Relaxed structures: In0.75Ga0.25As0.5625P0.4375/In0.25Al0.6875Ga0.0625As on InP(001)

Each layer is strained to the substrate's lattice, and an alloy is one quasirandom cell.

A superlattice of the two layers (Al16As39Ga7In25P9), relaxed in r2SCAN:
96
Lattice="8.3226 0 0 0 8.3226 0 0 0 34.5955" pbc="T T T"
In 0.014 4.151 0.733
Ga 4.169 4.157 0.725
In 4.196 8.313 0.733
In 8.3 0.004 0.754
As 2.206 4.053 2.214
As 6.138 4.176 2.161
P 6.229 8.311 2.215
As 2.111 0.101 2.29
In 6.154 2.048 3.682
Ga 2.194 2.088 3.739
In 2.147 6.22 3.706
In 6.177 6.278 3.699
As 0.091 2.078 5.022
As 8.318 6.253 5.15
P 4.093 2.065 5.228
As 4.166 6.255 5.353
Ga 4.145 0.076 6.636
Ga 4.183 4.083 6.583
In 8.281 4.125 6.608
In 0.019 0.043 6.657
P 2.203 0.036 8.017
P 6.123 0.041 7.988
As 2.178 4.136 7.994
P 6.123 4.119 7.965
In 6.164 6.228 9.417
In 6.185 2.093 9.506
In 2.143 6.28 9.473
In 2.131 2.054 9.557
P 8.308 2.058 10.917
As 8.31 6.263 10.945
P 4.173 2.158 11.06
As 4.161 6.154 11.105
In 0.031 4.094 12.429
Ga 4.149 4.08 12.44
In 4.192 0.06 12.496
In 8.298 0.068 12.496
As 6.141 4.119 13.843
As 2.2 4.032 13.945
P 6.232 0.038 13.967
As 2.102 0.116 14.05
In 6.179 6.248 15.345
In 2.146 6.209 15.422
Ga 2.184 2.098 15.5
In 6.156 2.074 15.471
As 0.097 2.107 16.808
As 8.294 6.221 16.832
P 4.075 2.09 17.005
As 4.196 6.234 17.042
Al 4.155 0.044 18.31
In 8.312 0.003 18.346
Al 4.162 4.121 18.35
In 8.302 4.162 18.395
As 6.114 0.029 19.805
As 2.184 4.258 19.795
As 2.193 8.229 19.751
As 6.122 4.139 19.864
In 2.126 2.066 21.217
Al 6.188 2.062 21.216
Al 2.135 6.263 21.202
Al 6.181 6.267 21.17
As 8.313 6.346 22.47
As 8.22 1.985 22.583
As 4.167 6.247 22.628
As 4.26 2.083 22.726
Al 4.18 4.181 24.016
In 8.302 4.19 23.997
Al 4.178 8.309 24.012
Al 8.302 8.304 23.989
As 2.089 8.319 25.344
As 2.183 4.168 25.439
As 6.232 8.31 25.379
As 6.135 4.172 25.478
Ga 2.13 2.059 26.757
Al 6.202 2.057 26.762
Al 2.13 6.267 26.755
Al 6.201 6.265 26.76
As 0.001 2.067 28.024
As 8.319 6.258 27.983
As 4.169 2.059 28.213
As 4.176 6.266 28.177
Al 4.176 4.184 29.546
In 8.303 4.182 29.543
Al 4.176 8.302 29.59
In 8.297 8.303 29.597
As 6.142 4.171 31.039
As 2.177 4.265 30.955
As 2.187 8.215 31.005
As 6.124 8.312 31.102
In 2.129 2.095 32.409
Al 6.195 2.105 32.405
Al 2.123 6.221 32.426
Al 6.201 6.216 32.449
As 0.015 6.242 33.732
As 8.222 2.074 33.763
As 4.148 6.141 33.848
As 4.267 2.172 33.898
